Relaxed structures: I23 Bi12GeO20(110) on Pnma YAlO3(001)

1 cell of Bi12GeO20(110) on 2 of YAlO3(001), with [1-11] along [110]; the film is strained by +5.0% and +2.9% in the plane and −2.3% along its normal. The learned potential PET-MAD placed the film on the substrate, for up to three pairs of terminations. DFT then relaxed up to 6 Å on each side of the interface, with the rest of the substrate held and the rest of the film rigid, and the same atoms of each slab alone.

The interface (28 Al, 36 Bi, 3 Ge, 144 O and 28 Y atoms), relaxed in r2SCAN+rVV10:
239
Lattice="5.3082 7.3587 0 -5.3082 7.3587 0 0 0 51.84" pbc="T T F"
O 1.718 3.551 6.511
O -3.591 7.488 6.513
O 1.717 7.488 6.513
O 1.718 10.91 6.511
O 0.017 5.519 7.053
O 0.017 12.878 7.053
Y -2.881 5.521 7.319
Y 2.428 5.521 7.319
Y -2.543 9.202 7.348
Y 2.765 9.202 7.348
O -0.21 1.84 7.545
Al 0.158 3.725 7.475
Al -5.151 7.313 7.476
Al 0.158 7.313 7.476
O -0.21 9.199 7.545
Al 0.158 11.084 7.475
O -1.521 3.954 8.438
O -1.52 7.083 8.44
O 3.788 7.083 8.44
O -1.521 11.312 8.438
O 1.081 3.957 9.029
O -4.226 7.078 9.027
O 1.082 7.078 9.027
O 1.081 11.316 9.029
O -2.796 9.198 9.56
O 2.512 9.198 9.56
Y -0.292 5.519 9.906
Y -0.292 12.878 9.906
Y 0.253 1.84 10.046
Al -2.644 3.677 9.992
Al -2.644 7.36 9.992
Al 2.664 7.36 9.992
Y 0.253 9.198 10.046
Al -2.644 11.036 9.992
O -2.518 5.518 10.418
O 2.791 5.518 10.418
O -1.103 3.342 11.064
O -1.103 7.696 11.064
O 4.205 7.696 11.064
O -1.103 10.7 11.064
O 1.565 3.35 11.535
O -3.743 7.687 11.535
O 1.565 7.687 11.535
O 1.565 10.709 11.535
O 0.111 5.519 12.15
O 0.111 12.878 12.15
Y -2.378 9.198 12.518
Y 2.93 9.198 12.518
Al 0 0 12.579
Al 0 3.679 12.579
Y -2.93 5.519 12.64
Y 2.378 5.519 12.64
Al 0 7.359 12.579
Al 0 11.038 12.579
O -0.111 1.84 13.008
O -0.111 9.198 13.008
O -1.556 4.001 13.645
O -1.556 7.037 13.645
O 3.752 7.037 13.645
O -1.556 11.36 13.645
O 1.098 4.001 14.097
O -4.21 7.037 14.097
O 1.098 7.037 14.097
O 1.098 11.36 14.097
O -2.765 9.198 14.734
O 2.543 9.198 14.734
Y -0.276 5.519 15.102
Y -0.276 12.878 15.102
Y 0.276 1.84 15.224
Al -2.654 3.679 15.163
Al 2.654 3.679 15.163
Al -2.654 7.359 15.163
Al 2.654 7.359 15.163
Y 0.276 9.198 15.224
O -2.543 5.519 15.592
O 2.765 5.519 15.592
O -1.098 3.357 16.229
O -1.098 7.681 16.229
O 4.21 7.681 16.229
O -1.098 10.716 16.229
O 1.556 3.357 16.681
O -3.752 7.681 16.681
O 1.556 7.681 16.681
O 1.556 10.716 16.681
O 0.111 5.519 17.318
O 0.111 12.878 17.318
Al 0 0 17.747
Al 0 3.679 17.747
Al 0 7.359 17.747
Y -2.378 9.198 17.686
Y 2.93 9.198 17.686
Al 0 11.038 17.747
Y -2.93 5.519 17.808
Y 2.378 5.519 17.808
O -0.111 1.84 18.177
O -0.111 9.198 18.177
O -1.557 3.993 18.809
O -1.579 7.042 18.761
O 3.731 7.03 18.791
O -1.564 11.361 18.794
O 1.091 3.995 19.27
O -4.221 7.045 19.282
O 1.095 7.062 19.278
O 1.098 11.34 19.297
O -2.803 9.201 19.885
O 2.549 9.212 19.931
Y -0.314 12.881 20.228
Al -2.626 3.661 20.346
Y -0.26 5.524 20.252
Al -2.659 7.404 20.306
Al -2.666 11.004 20.336
Y 0.261 1.862 20.435
Al 2.633 7.374 20.366
Y 0.295 9.24 20.389
O -2.555 5.532 20.675
O 2.716 5.509 20.733
O -1.071 7.638 21.218
O 4.248 7.552 21.272
O -1.047 10.85 21.298
O -1.08 3.466 21.401
O 1.569 3.314 21.884
O 1.565 7.731 21.934
O -3.755 7.654 21.985
O 1.572 10.786 22.019
O 0.165 5.603 22.565
Al -0.151 7.452 22.723
Y -2.839 5.541 22.788
Al 5.113 7.377 22.816
O 0.203 12.894 22.763
Y 2.474 5.36 22.927
Al -0.155 10.984 22.863
Al -0.034 3.622 22.954
O -0.197 1.787 23.29
O -0.1 9.184 23.294
Y 2.785 9.253 23.305
Y -2.564 9.21 23.416
O -1.653 7.13 23.82
O 3.558 7.1 23.872
O -1.628 4.053 24.008
O -1.574 11.199 23.95
O 1.172 4.05 24.351
Bi -0.466 5.55 25.344
O 2.557 9.111 25.541
O -3.122 8.957 25.61
Bi 3.251 7.149 26.202
Bi 2 3.547 26.277
Bi -3.913 6.861 26.299
O 1.232 6.738 26.661
O -0.073 3.895 26.807
O -2.034 6.136 26.753
O 0.668 12.181 26.976
Bi -0.252 8.521 27.226
Bi 3.091 10.422 27.175
O 4.311 8.685 27.558
O 1.497 9.167 28.213
O -1.298 10.411 28.177
O -3.82 7.463 28.294
Ge -0.387 11.93 28.352
O 3.769 5.92 28.503
O -0.694 7.524 29.021
Bi -2.234 6.046 29.336
Bi -0.231 0.872 29.466
Bi 1.56 5.731 29.524
O 0.556 11.866 29.838
O 0.965 2.633 29.861
O -1.877 2.74 30.034
Bi 1.442 9.454 30.389
Bi -2.38 9.696 30.544
O 2.151 7.364 30.7
O -0.372 5.412 30.856
O -3.095 7.181 30.889
O 2.753 4.551 30.961
Bi -0.675 12.915 31.667
Bi -0.686 3.602 31.804
O -2.57 4.565 32.499
O -3.054 9.282 32.589
O -0.315 11.087 32.593
O 2.121 9.126 32.736
Bi -2.405 6.788 32.931
Bi 1.431 6.993 33.094
O 3.392 6.339 33.431
O -4.369 6.51 33.594
O 0.497 4.669 33.78
Bi 1.474 10.73 33.884
Bi -0.29 0.912 34.18
Bi -2.366 10.426 34.182
O -0.657 9.086 34.431
O -1.478 3.059 35.151
Ge -0.521 4.558 35.232
O 1.555 7.466 35.243
O -3.751 9.03 35.197
O -1.652 5.935 35.303
O 4.625 7.441 36.046
Bi 2.962 6.051 36.295
Bi -0.249 8.226 36.287
Bi -3.81 5.75 36.544
O 0.493 4.573 36.687
O 0.945 9.96 36.876
O -1.911 10.144 37.039
Bi 1.442 2.095 37.375
Bi 2.928 9.696 37.529
O -3.157 7.364 37.685
O -0.372 12.771 37.842
O -2.555 4.551 37.946
O 2.213 7.181 37.874
Bi -0.675 5.556 38.653
Bi -0.686 10.961 38.789
O 2.738 4.565 39.485
O -0.315 3.728 39.578
O 2.254 9.282 39.575
O -3.187 9.126 39.722
Bi 2.904 6.788 39.916
Bi -3.877 6.993 40.08
O -1.865 6.441 40.385
O 0.931 6.523 40.591
O 0.442 11.916 40.697
Bi 1.457 3.395 40.854
Bi -0.293 8.254 41.101
Bi 2.989 10.381 41.204
O -0.777 1.549 41.427
O -3.822 7.383 42.196
O 1.552 9.054 42.246
O -1.592 10.516 42.24
Ge -0.379 11.87 42.257
O 3.949 5.98 42.408
O -0.826 7.724 43.02
Bi -0.296 0.642 43.279
Bi -2.338 6.25 43.534
O 0.774 11.658 43.536
Bi 1.704 5.912 43.621
O 0.998 2.515 43.672
O -1.737 2.837 44.045
Bi 1.596 9.542 44.334
Bi -2.223 9.707 44.301
O -0.319 5.456 44.553
O 2.358 7.534 44.669
O -2.968 7.702 44.861
O 2.161 4.346 45.057
Bi 0 3.573 45.301

The strained slab of I23 Bi12GeO20(110) alone (36 Bi, 3 Ge and 60 O atoms), relaxed in r2SCAN+rVV10:
99
Lattice="5.3082 7.3587 0 -5.3082 7.3587 0 0 0 33.6" pbc="T T F"
Bi -0.05 5.585 6.742
O 2.113 4.779 6.964
O 2.316 8.755 7.181
O -0.373 3.688 7.445
O -2.99 8.975 7.371
Bi 3.041 6.739 7.735
Bi -3.756 6.965 7.704
O -1.784 6.306 7.992
Bi 1.639 3.225 8.411
O 0.959 6.604 8.385
Bi 2.939 10.216 8.49
O 0.688 12.226 8.487
Bi -0.335 8.499 8.769
O -0.803 1.458 9.021
O -1.406 10.514 9.649
O 3.638 5.983 9.805
O -3.783 7.45 9.787
O 1.46 9.1 9.83
Ge -0.436 11.995 9.789
O -0.82 7.584 10.608
Bi -2.365 6.099 10.839
Bi -0.301 0.9 10.938
Bi 1.424 5.741 11.166
O 0.396 11.986 11.339
O 0.919 2.621 11.452
O -1.893 2.688 11.659
Bi 1.407 9.462 11.962
Bi -2.414 9.704 12.117
O 2.117 7.373 12.273
O -0.406 5.42 12.43
O 2.719 4.559 12.534
O -3.13 7.19 12.462
Bi -0.709 12.923 13.24
Bi -0.72 3.611 13.377
O -2.604 4.573 14.072
O -3.088 9.29 14.162
O -0.349 11.096 14.166
O 2.087 9.134 14.309
Bi -2.439 6.796 14.504
Bi 1.397 7.002 14.667
O 3.358 6.347 15.004
O -4.403 6.519 15.167
O 0.463 4.678 15.353
Bi 1.44 10.739 15.457
Bi -0.324 0.921 15.753
Bi -2.4 10.435 15.755
O -0.691 9.095 16.004
O -1.512 3.067 16.724
Ge -0.556 4.566 16.805
O 1.521 7.475 16.816
O -3.785 9.038 16.77
O -1.686 5.944 16.876
O 4.59 7.449 17.619
Bi 2.928 6.06 17.868
Bi -0.283 8.235 17.86
Bi -3.845 5.759 18.117
O 0.458 4.581 18.26
O 0.911 9.968 18.449
O -1.945 10.152 18.612
Bi 1.407 2.103 18.948
Bi 2.894 9.704 19.102
O -3.191 7.373 19.258
O 2.178 7.19 19.447
O -0.406 12.779 19.415
O -2.589 4.559 19.519
Bi -0.709 5.565 20.226
Bi -0.72 10.97 20.363
O 2.704 4.573 21.058
O 2.22 9.29 21.148
O -0.349 3.737 21.152
O -3.221 9.134 21.295
Bi 2.869 6.796 21.489
Bi -3.911 7.002 21.653
O -1.899 6.449 21.958
O 0.897 6.532 22.164
O 0.408 11.925 22.27
Bi 1.423 3.404 22.427
Bi -0.328 8.262 22.674
Bi 2.954 10.39 22.777
O -0.811 1.557 23
O -3.857 7.392 23.769
O 1.518 9.062 23.819
O -1.626 10.525 23.813
Ge -0.413 11.878 23.83
O 3.915 5.989 23.981
O -0.86 7.733 24.593
Bi -0.331 0.651 24.852
Bi -2.373 6.258 25.108
O 0.739 11.666 25.109
O 0.963 2.524 25.245
Bi 1.67 5.92 25.194
O -1.771 2.846 25.618
Bi 1.561 9.551 25.907
Bi -2.257 9.716 25.874
O -0.354 5.464 26.126
O 2.323 7.542 26.242
O -3.003 7.71 26.434
O 2.126 4.355 26.63
Bi -0.034 3.581 26.875

The interface (28 Al, 36 Bi, 3 Ge, 144 O and 28 Y atoms), relaxed in r2SCAN+rVV10:
239
Lattice="5.3082 7.3587 0 -5.3082 7.3587 0 0 0 53.76" pbc="T T F"
O -1.916 7.465 7.328
O 3.392 7.465 7.328
O 1.704 3.605 7.417
O 1.704 10.964 7.417
O 0.145 5.619 7.929
O 0.145 12.978 7.929
Y -2.851 5.644 8.256
Y 2.457 5.644 8.256
Y -2.548 9.334 8.314
Y 2.76 9.334 8.314
Al 0.192 3.791 8.4
Al -0.358 7.308 8.357
Al 4.95 7.308 8.357
Al 0.192 11.15 8.4
O -0.114 1.831 8.522
O -0.114 9.19 8.522
O -1.508 3.99 9.286
O -1.508 11.349 9.286
O -1.44 6.945 9.711
O 3.868 6.945 9.711
O -4.115 7.127 9.742
O 1.193 7.127 9.742
O 1.087 3.94 9.982
O 1.087 11.298 9.982
O -2.738 9.215 10.543
O 2.57 9.215 10.543
Y -0.212 5.529 10.918
Y -0.212 12.888 10.918
Y 0.251 1.824 10.97
Al -2.646 3.687 10.984
Al -2.647 7.352 10.989
Al 2.661 7.352 10.989
Y 0.251 9.183 10.97
Al -2.647 11.046 10.984
O -2.558 5.495 11.431
O 2.75 5.495 11.431
O -1.076 3.365 12.011
O -1.076 10.724 12.011
O -1.124 7.72 12.109
O 4.185 7.72 12.109
O 1.568 3.343 12.518
O -3.788 7.678 12.454
O 1.52 7.678 12.454
O 1.568 10.701 12.518
O 0.111 5.519 13.136
O 0.111 12.878 13.136
Y -2.378 9.198 13.504
Y 2.93 9.198 13.504
Al 0 0 13.565
Al 0 3.679 13.565
Y -2.93 5.519 13.626
Y 2.378 5.519 13.626
Al 0 7.359 13.565
Al 0 11.038 13.565
O -0.111 1.84 13.995
O -0.111 9.198 13.995
O -1.556 4.001 14.631
O -1.556 7.037 14.631
O 3.752 7.037 14.631
O -1.556 11.36 14.631
O 1.098 4.001 15.083
O -4.21 7.037 15.083
O 1.098 7.037 15.083
O 1.098 11.36 15.083
O -2.765 9.198 15.72
O 2.543 9.198 15.72
Al -2.654 3.679 16.149
Al 2.654 3.679 16.149
Y -0.276 5.519 16.088
Al -2.654 7.359 16.149
Al 2.654 7.359 16.149
Y -0.276 12.878 16.088
Y 0.276 1.84 16.21
Y 0.276 9.198 16.21
O -2.543 5.519 16.579
O 2.765 5.519 16.579
O -1.098 3.357 17.215
O -1.098 7.681 17.215
O 4.21 7.681 17.215
O -1.098 10.716 17.215
O 1.556 3.357 17.667
O -3.752 7.681 17.667
O 1.556 7.681 17.667
O 1.556 10.716 17.667
O 0.111 5.519 18.304
O 0.111 12.878 18.304
Al 0 0 18.733
Al 0 3.679 18.733
Al 0 7.359 18.733
Y -2.378 9.198 18.672
Y 2.93 9.198 18.672
Al 0 11.038 18.733
Y -2.93 5.519 18.794
Y 2.378 5.519 18.794
O -0.111 1.84 19.163
O -0.111 9.198 19.163
O -1.543 4.009 19.767
O -1.579 7.013 19.753
O 3.733 7.057 19.81
O -1.544 11.363 19.811
O -4.215 7.012 20.239
O 1.099 4.014 20.259
O 1.102 7.071 20.279
O 1.1 11.32 20.324
O -2.793 9.203 20.84
O 2.527 9.246 20.915
Al -2.55 3.667 21.234
Y -0.273 5.522 21.234
Al -2.675 7.391 21.314
Y 0.264 9.243 21.295
Y -0.305 12.899 21.288
Al 2.67 7.405 21.394
Al -2.665 10.997 21.355
Y 0.278 1.836 21.465
O -2.613 5.462 21.74
O 2.746 5.527 21.767
O -1.034 7.569 22.156
O -1.124 3.438 22.398
O 4.223 7.668 22.394
O -1.093 10.697 22.354
O -3.748 7.697 22.8
O 1.543 3.381 22.901
O 1.593 7.852 22.924
O 0.139 5.66 23.543
O 1.36 10.609 23.488
O -0.077 12.877 23.544
Al 0.006 7.418 23.552
Y -3.157 5.344 23.867
Al -0.04 3.785 23.959
Y 2.721 5.342 23.993
Al 5.261 7.341 23.963
Al -0.352 10.553 23.994
O -0.049 1.88 24.336
Y 2.982 9.261 24.339
O -0.597 8.753 24.5
Y -3.011 9.174 24.552
O -1.625 4.092 24.946
O 3.631 7.147 25.011
O -1.632 11.056 25.072
O -3.819 7.008 25.157
O 1.147 4.279 25.397
Bi -0.622 5.716 26.429
O 2.445 9.256 26.559
O -3.305 9.137 26.807
Bi 3.047 7.296 27.331
Bi 1.885 3.748 27.366
Bi -4.212 7.076 27.378
O 0.945 6.861 27.61
O -2.243 6.397 27.738
O -0.236 4.15 27.788
O 0.614 12.19 28.088
Bi -0.496 8.675 28.321
Bi 2.836 10.555 28.251
O 4.152 8.862 28.646
O 1.335 9.263 29.269
O -1.484 10.558 29.277
Ge -0.518 12.055 29.424
O 3.668 6.07 29.513
O -3.875 7.731 29.492
O -0.832 7.644 30.11
Bi -2.475 6.242 30.37
Bi -0.357 1.025 30.555
Bi 1.322 5.864 30.681
O 0.384 12.002 30.939
O 0.785 2.821 30.999
O -2.067 2.908 31.142
Bi 1.276 9.595 31.495
Bi -2.546 9.837 31.649
O 1.985 7.506 31.805
O -0.538 5.554 31.962
O -3.261 7.323 31.994
O 2.587 4.692 32.066
Bi -0.841 13.056 32.773
Bi -0.852 3.744 32.91
O -2.736 4.706 33.605
O -3.22 9.424 33.695
O -0.481 11.229 33.699
O 1.955 9.267 33.842
Bi -2.571 6.929 34.036
Bi 1.265 7.135 34.2
O 3.226 6.481 34.536
O -4.535 6.652 34.7
O 0.331 4.811 34.886
Bi 1.308 10.872 34.989
Bi -0.456 1.054 35.286
Bi -2.532 10.568 35.288
O -0.823 9.228 35.536
O -1.644 3.201 36.257
Ge -0.687 4.7 36.337
O 1.389 7.608 36.349
O -3.917 9.172 36.303
O -1.817 6.077 36.408
O 4.459 7.583 37.152
Bi 2.796 6.193 37.401
Bi -0.415 8.368 37.393
Bi -3.976 5.892 37.649
O 0.327 4.715 37.793
O 0.779 10.101 37.982
O -2.076 10.285 38.144
Bi 1.276 2.237 38.48
Bi 2.762 9.837 38.635
O -3.323 7.506 38.791
O -0.538 12.912 38.948
O 2.047 7.323 38.98
O -2.721 4.693 39.052
Bi -0.841 5.698 39.758
Bi -0.852 11.103 39.895
O 2.572 4.706 40.59
O -0.481 3.87 40.684
O 2.088 9.424 40.681
O -3.353 9.267 40.827
Bi 2.738 6.929 41.022
Bi -4.043 7.135 41.185
O -2.031 6.583 41.491
O 0.765 6.665 41.696
O 0.276 12.058 41.802
Bi 1.291 3.537 41.959
Bi -0.459 8.395 42.206
Bi 2.823 10.523 42.309
O -0.943 1.69 42.532
O -3.988 7.525 43.301
O -1.758 10.658 43.346
O 1.386 9.196 43.352
Ge -0.545 12.012 43.362
O 3.783 6.122 43.513
O -0.992 7.866 44.126
Bi -0.462 0.784 44.385
Bi -2.504 6.391 44.64
O 0.608 11.8 44.641
Bi 1.539 6.053 44.727
O 0.832 2.657 44.778
O -1.903 2.979 45.151
Bi 1.43 9.684 45.44
Bi -2.389 9.849 45.407
O -0.485 5.597 45.658
O 2.192 7.676 45.775
O -3.134 7.843 45.967
O 1.995 4.488 46.163
Bi -0.166 3.715 46.407
